Relaxed structures from a DFT study of CH3CH adsorbed on Al/Rh-terminated RhAl(110)

They can include metastable forms and reference structures, such as a clean host or a free molecule. Learned potentials proposed many of the starting structures, and made any amorphous part.

A slab (Al32C2H4Rh32), relaxed in rev-vdW-DF2 with the first 32 atoms held:
70
Lattice="10.3569 0 0 -3.4523 9.7646 0 0 0 22.5" pbc="T T F"
Rh 0.863 1.221 6
Al 3.452 1.221 6
Rh 6.042 1.221 6
Al 8.631 1.221 6
Al 0 3.662 6
Rh 2.589 3.662 6
Al 5.178 3.662 6
Rh 7.768 3.662 6
Rh -0.863 6.103 6
Al 1.726 6.103 6
Rh 4.315 6.103 6
Al 6.905 6.103 6
Al -1.726 8.544 6
Rh 0.863 8.544 6
Al 3.452 8.544 6
Rh 6.042 8.544 6
Al 0 0 8.114
Rh 2.589 0 8.114
Al 5.178 0 8.114
Rh 7.768 0 8.114
Rh -0.863 2.441 8.114
Al 1.726 2.441 8.114
Rh 4.315 2.441 8.114
Al 6.905 2.441 8.114
Al -1.726 4.882 8.114
Rh 0.863 4.882 8.114
Al 3.452 4.882 8.114
Rh 6.042 4.882 8.114
Rh -2.589 7.324 8.114
Al 0 7.324 8.114
Rh 2.589 7.324 8.114
Al 5.179 7.324 8.114
Rh 0.872 1.213 10.185
Rh 6.035 1.232 10.192
Al 8.642 1.212 10.239
Rh 2.59 3.647 10.193
Al -0.004 3.66 10.239
Rh 7.755 3.664 10.192
Rh -0.875 6.105 10.188
Al 1.717 6.109 10.246
Rh 4.33 6.107 10.193
Al 3.452 8.549 10.239
Rh 6.051 8.537 10.185
Rh 0.857 8.554 10.188
Al 3.456 1.223 10.256
Al 5.167 3.67 10.258
Al 6.903 6.098 10.256
Al -1.725 8.543 10.259
Rh -0.854 2.445 12.238
Rh 0.824 4.887 12.247
Rh 2.572 7.358 12.247
Rh 4.314 9.755 12.238
Rh 2.603 0.031 12.265
Rh 7.742 7.299 12.265
Al 10.352 0.003 12.416
Al 6.963 2.401 12.386
Rh 4.332 2.546 12.355
Rh 5.948 4.831 12.356
Al 3.36 4.947 12.374
Al -0.01 7.33 12.418
Al 5.18 0.05 12.462
Al 1.732 2.457 12.473
Al 8.584 4.864 12.462
Al 5.165 7.313 12.473
C 5.648 3.326 13.874
H 6.525 2.704 14.251
H 4.139 4.401 15.041
C 5.026 3.77 15.186
H 4.725 2.893 15.786
H 5.757 4.344 15.784

A slab (Al32C2H4Rh32), relaxed in rev-vdW-DF2 with the first 32 atoms held:
70
Lattice="10.3569 0 0 -3.4523 9.7646 0 0 0 22.5" pbc="T T F"
Rh 0.863 1.221 6
Al 3.452 1.221 6
Rh 6.042 1.221 6
Al 8.631 1.221 6
Al 0 3.662 6
Rh 2.589 3.662 6
Al 5.178 3.662 6
Rh 7.768 3.662 6
Rh -0.863 6.103 6
Al 1.726 6.103 6
Rh 4.315 6.103 6
Al 6.905 6.103 6
Al -1.726 8.544 6
Rh 0.863 8.544 6
Al 3.452 8.544 6
Rh 6.042 8.544 6
Al 0 0 8.114
Rh 2.589 0 8.114
Al 5.178 0 8.114
Rh 7.768 0 8.114
Rh -0.863 2.441 8.114
Al 1.726 2.441 8.114
Rh 4.315 2.441 8.114
Al 6.905 2.441 8.114
Al -1.726 4.882 8.114
Rh 0.863 4.882 8.114
Al 3.452 4.882 8.114
Rh 6.042 4.882 8.114
Rh -2.589 7.324 8.114
Al 0 7.324 8.114
Rh 2.589 7.324 8.114
Al 5.179 7.324 8.114
Rh 0.868 1.216 10.217
Al 3.459 1.216 10.244
Rh 6.039 1.219 10.186
Al 8.633 1.218 10.243
Al -0.003 3.657 10.238
Rh 2.595 3.661 10.181
Al 5.176 3.664 10.246
Rh 7.754 3.669 10.18
Rh -0.856 6.097 10.182
Al 1.731 6.101 10.242
Rh 4.318 6.103 10.186
Al 6.901 6.102 10.242
Rh 0.855 8.547 10.189
Al 3.453 8.539 10.244
Rh 6.053 8.554 10.21
Al -1.724 8.549 10.26
Rh 7.748 0 12.246
Rh 4.314 2.443 12.25
Rh 9.435 2.476 12.228
Rh 0.875 4.857 12.246
Rh -2.577 7.29 12.233
Rh 6.033 4.881 12.257
Rh 2.592 7.312 12.25
Rh -0.809 9.749 12.29
Al 1.733 2.417 12.39
Al 6.881 2.448 12.43
Al 3.454 4.882 12.448
Al 8.627 4.884 12.439
Al 0.024 7.299 12.413
Al 5.176 7.324 12.428
Al 1.728 9.749 12.437
Al 10.313 0.008 12.518
C 1.334 0.593 13.916
H 1.2 1.667 14.224
H -1.867 8.51 15.038
C -1.86 9.596 15.209
H 2.57 0.1 15.643
H 0.821 0.063 15.966

A slab (Al32C2H4Rh32), relaxed in rev-vdW-DF2 with the first 32 atoms held:
70
Lattice="10.3569 0 0 -3.4523 9.7646 0 0 0 22.5" pbc="T T F"
Rh 0.863 1.221 6
Al 3.452 1.221 6
Rh 6.042 1.221 6
Al 8.631 1.221 6
Al 0 3.662 6
Rh 2.589 3.662 6
Al 5.178 3.662 6
Rh 7.768 3.662 6
Rh -0.863 6.103 6
Al 1.726 6.103 6
Rh 4.315 6.103 6
Al 6.905 6.103 6
Al -1.726 8.544 6
Rh 0.863 8.544 6
Al 3.452 8.544 6
Rh 6.042 8.544 6
Al 0 0 8.114
Rh 2.589 0 8.114
Al 5.178 0 8.114
Rh 7.768 0 8.114
Rh -0.863 2.441 8.114
Al 1.726 2.441 8.114
Rh 4.315 2.441 8.114
Al 6.905 2.441 8.114
Al -1.726 4.882 8.114
Rh 0.863 4.882 8.114
Al 3.452 4.882 8.114
Rh 6.042 4.882 8.114
Rh -2.589 7.324 8.114
Al 0 7.324 8.114
Rh 2.589 7.324 8.114
Al 5.179 7.324 8.114
Rh 0.843 1.221 10.191
Al 3.459 1.216 10.241
Rh 6.05 1.217 10.188
Rh 2.582 3.681 10.191
Al 5.181 3.662 10.24
Rh 7.78 3.654 10.189
Rh -0.851 6.093 10.189
Rh 4.308 6.109 10.186
Al 6.898 6.107 10.24
Al -1.726 8.542 10.239
Rh 0.869 8.537 10.188
Rh 6.033 8.549 10.186
Al 8.629 1.222 10.257
Al 0.007 3.656 10.271
Al 1.725 6.104 10.257
Al 3.451 8.545 10.26
Rh 4.345 2.438 12.245
Rh 6.034 4.874 12.236
Rh -2.584 7.333 12.236
Rh -0.851 9.737 12.245
Rh 7.792 0.024 12.267
Rh 2.575 7.293 12.267
Al 1.811 2.381 12.351
Rh -0.796 2.509 12.381
Rh 0.821 4.796 12.381
Al 8.591 4.91 12.396
Al 5.184 7.32 12.408
Al 1.732 9.761 12.426
Al 0.01 0.019 12.472
Al 6.939 2.45 12.461
Al 3.438 4.867 12.472
Al 0.003 7.288 12.461
C -0.311 3.883 13.982
H 0.451 3.343 14.561
H 8.284 5.128 14.621
C -1.221 4.528 15.016
H 8.683 3.752 15.658
H -0.64 5.215 15.655

A slab (Al32C2H4Rh32), relaxed in rev-vdW-DF2 with the first 32 atoms held:
70
Lattice="10.3569 0 0 -3.4523 9.7646 0 0 0 22.5" pbc="T T F"
Rh 0.863 1.221 6
Al 3.452 1.221 6
Rh 6.042 1.221 6
Al 8.631 1.221 6
Al 0 3.662 6
Rh 2.589 3.662 6
Al 5.178 3.662 6
Rh 7.768 3.662 6
Rh -0.863 6.103 6
Al 1.726 6.103 6
Rh 4.315 6.103 6
Al 6.905 6.103 6
Al -1.726 8.544 6
Rh 0.863 8.544 6
Al 3.452 8.544 6
Rh 6.042 8.544 6
Al 0 0 8.114
Rh 2.589 0 8.114
Al 5.178 0 8.114
Rh 7.768 0 8.114
Rh -0.863 2.441 8.114
Al 1.726 2.441 8.114
Rh 4.315 2.441 8.114
Al 6.905 2.441 8.114
Al -1.726 4.882 8.114
Rh 0.863 4.882 8.114
Al 3.452 4.882 8.114
Rh 6.042 4.882 8.114
Rh -2.589 7.324 8.114
Al 0 7.324 8.114
Rh 2.589 7.324 8.114
Al 5.179 7.324 8.114
Rh 0.866 1.218 10.181
Al 3.449 1.216 10.247
Rh 6.042 1.22 10.186
Al 8.632 1.226 10.244
Al -0.005 3.659 10.244
Rh 2.588 3.662 10.186
Rh 7.724 3.693 10.207
Rh -0.862 6.102 10.186
Al 1.73 6.106 10.244
Rh 4.358 6.072 10.207
Al -1.723 8.548 10.247
Rh 0.86 8.546 10.181
Al 3.451 8.539 10.244
Rh 6.04 8.545 10.186
Al 5.167 3.646 10.265
Al 6.915 6.119 10.267
Rh 9.491 2.443 12.238
Rh 2.591 7.322 12.237
Rh 2.589 0 12.257
Rh 7.767 0.001 12.251
Rh 4.302 2.422 12.256
Rh 0.863 4.882 12.251
Rh -2.577 7.342 12.256
Al 0.003 0.013 12.449
Al 1.713 2.433 12.445
Al 6.919 2.418 12.406
Al -1.699 4.879 12.414
Al 3.424 4.888 12.407
Al 0.01 7.331 12.449
Al 5.166 7.351 12.41
Al 1.722 9.75 12.445
Rh 6.04 4.883 12.452
C 6.051 4.924 14.376
H 6.595 5.742 14.878
H 4.878 3.175 14.961
C 5.44 4.018 15.382
H 6.237 3.63 16.048
H 4.777 4.607 16.047

A slab (Al32C2H4Rh32), relaxed in rev-vdW-DF2 with the first 32 atoms held:
70
Lattice="10.3569 0 0 -3.4523 9.7646 0 0 0 22.5" pbc="T T F"
Rh 0.863 1.221 6
Al 3.452 1.221 6
Rh 6.042 1.221 6
Al 8.631 1.221 6
Al 0 3.662 6
Rh 2.589 3.662 6
Al 5.178 3.662 6
Rh 7.768 3.662 6
Rh -0.863 6.103 6
Al 1.726 6.103 6
Rh 4.315 6.103 6
Al 6.905 6.103 6
Al -1.726 8.544 6
Rh 0.863 8.544 6
Al 3.452 8.544 6
Rh 6.042 8.544 6
Al 0 0 8.114
Rh 2.589 0 8.114
Al 5.178 0 8.114
Rh 7.768 0 8.114
Rh -0.863 2.441 8.114
Al 1.726 2.441 8.114
Rh 4.315 2.441 8.114
Al 6.905 2.441 8.114
Al -1.726 4.882 8.114
Rh 0.863 4.882 8.114
Al 3.452 4.882 8.114
Rh 6.042 4.882 8.114
Rh -2.589 7.324 8.114
Al 0 7.324 8.114
Rh 2.589 7.324 8.114
Al 5.179 7.324 8.114
Rh 0.852 1.23 10.18
Al 3.456 1.218 10.243
Rh 6.037 1.206 10.21
Al 8.631 1.224 10.242
Al -0.003 3.663 10.246
Rh 2.59 3.664 10.185
Al 5.184 3.663 10.244
Rh 7.768 3.659 10.186
Rh -0.86 6.098 10.181
Al 1.733 6.098 10.244
Rh 4.31 6.109 10.189
Al 6.908 6.099 10.242
Al -1.723 8.548 10.238
Rh 0.869 8.541 10.217
Rh 6.049 8.539 10.182
Al 3.449 8.541 10.26
Rh 2.537 0.044 12.228
Rh 7.804 0 12.233
Rh 4.309 2.459 12.246
Rh 0.861 4.882 12.249
Rh -2.562 7.321 12.246
Rh -0.865 2.449 12.257
Rh 6.054 4.883 12.25
Rh 2.622 7.277 12.289
Al 10.354 0.003 12.439
Al 6.903 2.443 12.428
Al 1.712 2.461 12.43
Al -1.725 4.88 12.449
Al 3.468 4.885 12.437
Al 0.026 7.324 12.391
Al 5.21 7.309 12.413
Al 5.157 0.038 12.519
C 1.609 8.305 13.915
H 0.55 8.079 14.219
H 3.433 8.669 15.042
C 2.409 8.306 15.21
H 2.475 7.292 15.64
H 1.936 8.955 15.968
